Relaxed structures from a DFT study of H2O adsorbed on bare AlN(10-10)

They can include metastable forms and reference structures, such as a clean host or a free molecule. Learned potentials proposed many of the starting structures, and made any amorphous part.

A slab (Al48H2N48O), relaxed in r2SCAN+rVV10 with the first 48 atoms held:
99
Lattice="10.556 0 0 -4.6852 8.7729 0 0 0 26" pbc="T T F"
N 8.3 0.931 5.001
N 0.482 2.393 5
N 3.22 3.856 5
N 5.958 5.318 5
N -1.861 6.78 5
N 0.877 8.242 5
Al 1.306 0.851 5.201
Al 4.044 2.313 5.201
Al 6.782 3.775 5.202
Al -1.037 5.237 5.201
Al 1.701 6.699 5.201
Al 4.439 8.161 5.201
Al 6.656 0.716 5.763
N 3.024 0.928 5.84
Al -1.162 2.178 5.763
N 5.762 2.39 5.841
Al 1.576 3.64 5.763
N -2.057 3.853 5.841
Al 4.313 5.102 5.763
N 0.681 5.315 5.84
Al -3.505 6.564 5.763
N 3.419 6.777 5.84
Al -0.767 8.026 5.763
N -4.399 8.239 5.84
N 6.92 0.221 7.64
N -0.898 1.683 7.64
N 1.84 3.146 7.64
N 4.577 4.608 7.64
N -3.241 6.07 7.64
N -0.503 7.532 7.64
Al -0.009 0.019 7.68
Al 2.728 1.482 7.68
Al 5.466 2.944 7.681
Al -2.352 4.406 7.681
Al 0.386 5.868 7.68
Al 3.123 7.33 7.68
Al 5.277 0.003 8.512
N 1.644 0.218 8.535
Al 8.015 1.465 8.512
N 4.381 1.681 8.535
Al 0.197 2.927 8.512
N 7.119 3.143 8.536
Al 2.934 4.389 8.512
N -0.699 4.605 8.535
Al 5.673 5.851 8.512
N 2.038 6.067 8.535
Al -2.146 7.314 8.512
N 4.777 7.529 8.535
Al 1.366 0.729 10.345
N 8.278 0.944 10.326
Al 4.108 2.193 10.344
N 0.464 2.408 10.321
Al 6.849 3.657 10.346
N 3.21 3.874 10.321
Al -0.973 5.127 10.347
N 5.955 5.341 10.322
Al 1.757 6.594 10.337
N -1.859 6.806 10.326
Al 4.495 8.047 10.346
N 0.867 8.26 10.313
Al 6.615 0.744 11.207
N 3.005 0.956 11.206
Al 9.364 2.204 11.178
N 5.749 2.421 11.206
Al 1.555 3.664 11.163
N -2.062 3.88 11.22
Al 4.304 5.133 11.163
N 0.685 5.341 11.232
Al -3.511 6.604 11.178
N 3.394 6.788 11.232
Al -0.768 8.076 11.207
N 6.137 8.259 11.22
N 6.9 0.198 13.014
N 9.657 1.652 13.02
N 1.834 3.115 12.996
N 4.605 4.595 12.996
N -3.214 6.052 13.02
N -0.473 7.535 13.014
Al 2.76 1.432 13.078
Al 5.489 2.89 13.078
Al 8.221 4.37 13.1
Al 0.346 5.851 13.059
Al 3.159 7.353 13.059
Al -4.675 8.758 13.1
Al 0.122 3.033 13.645
Al 5.626 5.972 13.645
Al 7.929 1.563 13.662
Al 2.937 4.385 13.65
Al -2.18 7.439 13.661
N 4.364 1.712 13.85
N 1.653 0.2 13.852
N 7.128 3.124 13.853
N -0.68 4.586 13.865
N 2.078 5.993 13.893
N 4.782 7.503 13.864
Al 5.221 0.108 13.97
H 1.882 6.359 14.832
O 0.929 8.154 15.513
H 0.67 8.595 16.321

A slab (Al48H2N48O), relaxed in r2SCAN+rVV10 with the first 48 atoms held:
99
Lattice="10.556 0 0 -4.6852 8.7729 0 0 0 26" pbc="T T F"
N 8.3 0.931 5.001
N 0.482 2.393 5
N 3.22 3.856 5
N 5.958 5.318 5
N -1.861 6.78 5
N 0.877 8.242 5
Al 1.306 0.851 5.201
Al 4.044 2.313 5.201
Al 6.782 3.775 5.202
Al -1.037 5.237 5.201
Al 1.701 6.699 5.201
Al 4.439 8.161 5.201
Al 6.656 0.716 5.763
N 3.024 0.928 5.84
Al -1.162 2.178 5.763
N 5.762 2.39 5.841
Al 1.576 3.64 5.763
N -2.057 3.853 5.841
Al 4.313 5.102 5.763
N 0.681 5.315 5.84
Al -3.505 6.564 5.763
N 3.419 6.777 5.84
Al -0.767 8.026 5.763
N -4.399 8.239 5.84
N 6.92 0.221 7.64
N -0.898 1.683 7.64
N 1.84 3.146 7.64
N 4.577 4.608 7.64
N -3.241 6.07 7.64
N -0.503 7.532 7.64
Al -0.009 0.019 7.68
Al 2.728 1.482 7.68
Al 5.466 2.944 7.681
Al -2.352 4.406 7.681
Al 0.386 5.868 7.68
Al 3.123 7.33 7.68
Al 5.277 0.003 8.512
N 1.644 0.218 8.535
Al 8.015 1.465 8.512
N 4.381 1.681 8.535
Al 0.197 2.927 8.512
N 7.119 3.143 8.536
Al 2.934 4.389 8.512
N -0.699 4.605 8.535
Al 5.673 5.851 8.512
N 2.038 6.067 8.535
Al -2.146 7.314 8.512
N 4.777 7.529 8.535
Al 1.366 0.738 10.335
N 8.29 0.945 10.326
Al 4.107 2.192 10.345
N 0.472 2.413 10.323
Al 6.838 3.663 10.347
N 3.214 3.872 10.326
Al -0.977 5.125 10.343
N 5.949 5.343 10.324
Al 1.762 6.59 10.346
N -1.87 6.797 10.311
Al 4.504 8.041 10.345
N 0.86 8.263 10.323
Al 6.632 0.747 11.183
N 2.999 0.945 11.221
Al 9.368 2.216 11.17
N 5.745 2.414 11.221
Al 1.557 3.682 11.17
N 8.485 3.876 11.212
Al 4.301 5.139 11.183
N 0.67 5.34 11.212
Al -3.503 6.596 11.199
N 3.408 6.803 11.22
Al -0.795 8.042 11.199
N -4.399 8.269 11.221
N 6.929 0.199 13.026
Al 2.781 1.462 13.047
N -0.879 1.655 13.018
N 1.852 3.114 13.018
N 4.591 4.588 13.026
N -3.227 6.07 13
N -0.511 7.521 13
Al 5.848 8.737 13.047
Al 5.483 2.91 13.102
Al 8.202 4.394 13.084
Al 0.396 5.863 13.084
Al 3.142 7.297 13.102
Al 0.118 3.076 13.614
Al 5.203 0.099 13.67
Al 7.95 1.585 13.656
Al 2.87 4.51 13.656
Al 5.633 5.967 13.67
N -0.7 4.606 13.836
N 1.659 0.19 13.863
N 4.388 1.657 13.863
N 7.131 3.129 13.852
N 2.044 6.049 13.852
N 4.792 7.511 13.863
Al -2.126 7.277 13.95
H 1.544 0.404 14.856
O -1.968 6.981 15.638
H -1.531 6.164 15.89

A slab (Al48H2N48O), relaxed in r2SCAN+rVV10 with the first 48 atoms held:
99
Lattice="10.556 0 0 -4.6852 8.7729 0 0 0 26" pbc="T T F"
N 8.3 0.931 5.001
N 0.482 2.393 5
N 3.22 3.856 5
N 5.958 5.318 5
N -1.861 6.78 5
N 0.877 8.242 5
Al 1.306 0.851 5.201
Al 4.044 2.313 5.201
Al 6.782 3.775 5.202
Al -1.037 5.237 5.201
Al 1.701 6.699 5.201
Al 4.439 8.161 5.201
Al 6.656 0.716 5.763
N 3.024 0.928 5.84
Al -1.162 2.178 5.763
N 5.762 2.39 5.841
Al 1.576 3.64 5.763
N -2.057 3.853 5.841
Al 4.313 5.102 5.763
N 0.681 5.315 5.84
Al -3.505 6.564 5.763
N 3.419 6.777 5.84
Al -0.767 8.026 5.763
N -4.399 8.239 5.84
N 6.92 0.221 7.64
N -0.898 1.683 7.64
N 1.84 3.146 7.64
N 4.577 4.608 7.64
N -3.241 6.07 7.64
N -0.503 7.532 7.64
Al -0.009 0.019 7.68
Al 2.728 1.482 7.68
Al 5.466 2.944 7.681
Al -2.352 4.406 7.681
Al 0.386 5.868 7.68
Al 3.123 7.33 7.68
Al 5.277 0.003 8.512
N 1.644 0.218 8.535
Al 8.015 1.465 8.512
N 4.381 1.681 8.535
Al 0.197 2.927 8.512
N 7.119 3.143 8.536
Al 2.934 4.389 8.512
N -0.699 4.605 8.535
Al 5.673 5.851 8.512
N 2.038 6.067 8.535
Al -2.146 7.314 8.512
N 4.777 7.529 8.535
Al 1.37 0.73 10.344
N 8.282 0.946 10.322
Al 4.111 2.196 10.345
N 0.472 2.412 10.321
Al 6.845 3.665 10.347
N 3.218 3.879 10.322
Al -0.98 5.132 10.337
N 5.96 5.343 10.326
Al 1.757 6.585 10.347
N -1.87 6.798 10.313
Al 4.499 8.04 10.345
N 0.855 8.255 10.326
Al 6.626 0.742 11.178
N 3.012 0.959 11.206
Al 9.373 2.203 11.163
N 5.756 2.418 11.22
Al 1.567 3.671 11.163
N -2.052 3.879 11.233
Al 4.308 5.142 11.178
N 0.657 5.326 11.232
Al -3.505 6.614 11.207
N 3.4 6.797 11.22
Al -0.808 8.055 11.207
N 6.138 8.266 11.206
N 6.919 0.19 13.02
N 9.652 1.653 12.995
N 1.869 3.133 12.996
N 4.604 4.591 13.02
N -3.21 6.073 13.015
N -0.522 7.508 13.013
Al 2.752 1.428 13.077
Al 5.483 2.908 13.1
Al 8.165 4.389 13.06
Al 0.422 5.891 13.06
Al 3.144 7.296 13.1
Al -4.663 8.743 13.077
Al 7.941 1.571 13.645
Al 2.888 4.51 13.645
Al 5.192 0.101 13.662
Al 0.2 2.922 13.651
Al 5.639 5.978 13.662
N 1.627 0.251 13.849
N 4.391 1.662 13.853
N 7.138 3.124 13.865
N -0.659 4.531 13.894
N 2.044 6.041 13.865
N 4.787 7.511 13.852
Al -2.201 7.42 13.97
H -0.854 4.897 14.833
O -1.809 6.697 15.514
H -2.047 7.149 16.323

A slab (Al48H2N48O), relaxed in r2SCAN+rVV10 with the first 48 atoms held:
99
Lattice="10.556 0 0 -4.6852 8.7729 0 0 0 26" pbc="T T F"
N 8.3 0.93 5
N 0.48 2.39 5
N 3.22 3.86 5
N 5.96 5.32 5
N -1.86 6.78 5
N 0.88 8.24 5
Al 1.31 0.85 5.2
Al 4.04 2.31 5.2
Al 6.78 3.78 5.2
Al -1.04 5.24 5.2
Al 1.7 6.7 5.2
Al 4.44 8.16 5.2
Al 6.66 0.72 5.76
N 3.02 0.93 5.84
Al -1.16 2.18 5.76
N 5.76 2.39 5.84
Al 1.58 3.64 5.76
N 8.496 3.85 5.84
Al 4.31 5.1 5.76
N 0.68 5.32 5.84
Al -3.5 6.56 5.76
N 3.42 6.78 5.84
Al -0.77 8.03 5.76
N -4.4 8.24 5.84
N 6.92 0.22 7.64
N 9.656 1.68 7.64
N 1.84 3.15 7.64
N 4.58 4.61 7.64
N -3.24 6.07 7.64
N -0.5 7.53 7.64
Al -0.01 0.02 7.68
Al 2.73 1.48 7.68
Al 5.47 2.94 7.68
Al -2.35 4.41 7.68
Al 0.39 5.87 7.68
Al 3.12 7.33 7.68
Al 5.28 0 8.51
N 1.64 0.22 8.54
Al 8.02 1.46 8.51
N 4.38 1.68 8.54
Al 0.2 2.93 8.51
N 7.12 3.14 8.54
Al 2.93 4.39 8.51
N -0.7 4.61 8.54
Al 5.67 5.85 8.51
N 2.04 6.07 8.54
Al -2.15 7.31 8.51
N 4.78 7.53 8.54
Al 1.365 0.731 10.348
N 8.278 0.944 10.326
Al 4.107 2.194 10.347
N 0.464 2.41 10.321
Al 6.849 3.658 10.347
N 3.208 3.875 10.32
N 5.955 5.341 10.321
Al 1.757 6.596 10.341
N -1.86 6.807 10.326
Al 4.496 8.048 10.35
N 0.867 8.261 10.313
Al -0.974 5.129 10.35
Al 6.615 0.745 11.207
N 3.005 0.957 11.208
Al 9.364 2.206 11.178
N 5.749 2.422 11.208
Al 1.554 3.666 11.164
N -2.063 3.881 11.222
Al 4.304 5.133 11.163
N 0.685 5.342 11.235
Al -3.511 6.605 11.179
N 3.395 6.788 11.235
Al -0.768 8.078 11.207
N 6.137 8.26 11.223
N 6.9 0.199 13.014
N 9.657 1.653 13.021
N 1.834 3.116 12.997
N 4.605 4.596 12.996
N -3.215 6.054 13.021
N -0.473 7.537 13.014
Al 2.759 1.433 13.08
Al 5.489 2.891 13.079
Al -2.335 4.371 13.102
Al 0.346 5.852 13.062
Al 3.159 7.354 13.062
Al -4.675 8.759 13.103
Al 0.122 3.034 13.646
Al 5.625 5.973 13.646
Al 7.929 1.564 13.662
Al 2.937 4.386 13.652
Al -2.18 7.441 13.663
N 1.653 0.201 13.855
N 4.364 1.714 13.851
N 7.128 3.125 13.854
N -0.681 4.587 13.867
N 2.078 5.994 13.896
N 4.781 7.504 13.867
Al 5.22 0.11 13.971
H 1.882 6.361 14.834
O 0.924 8.155 15.514
H 0.683 8.603 16.324
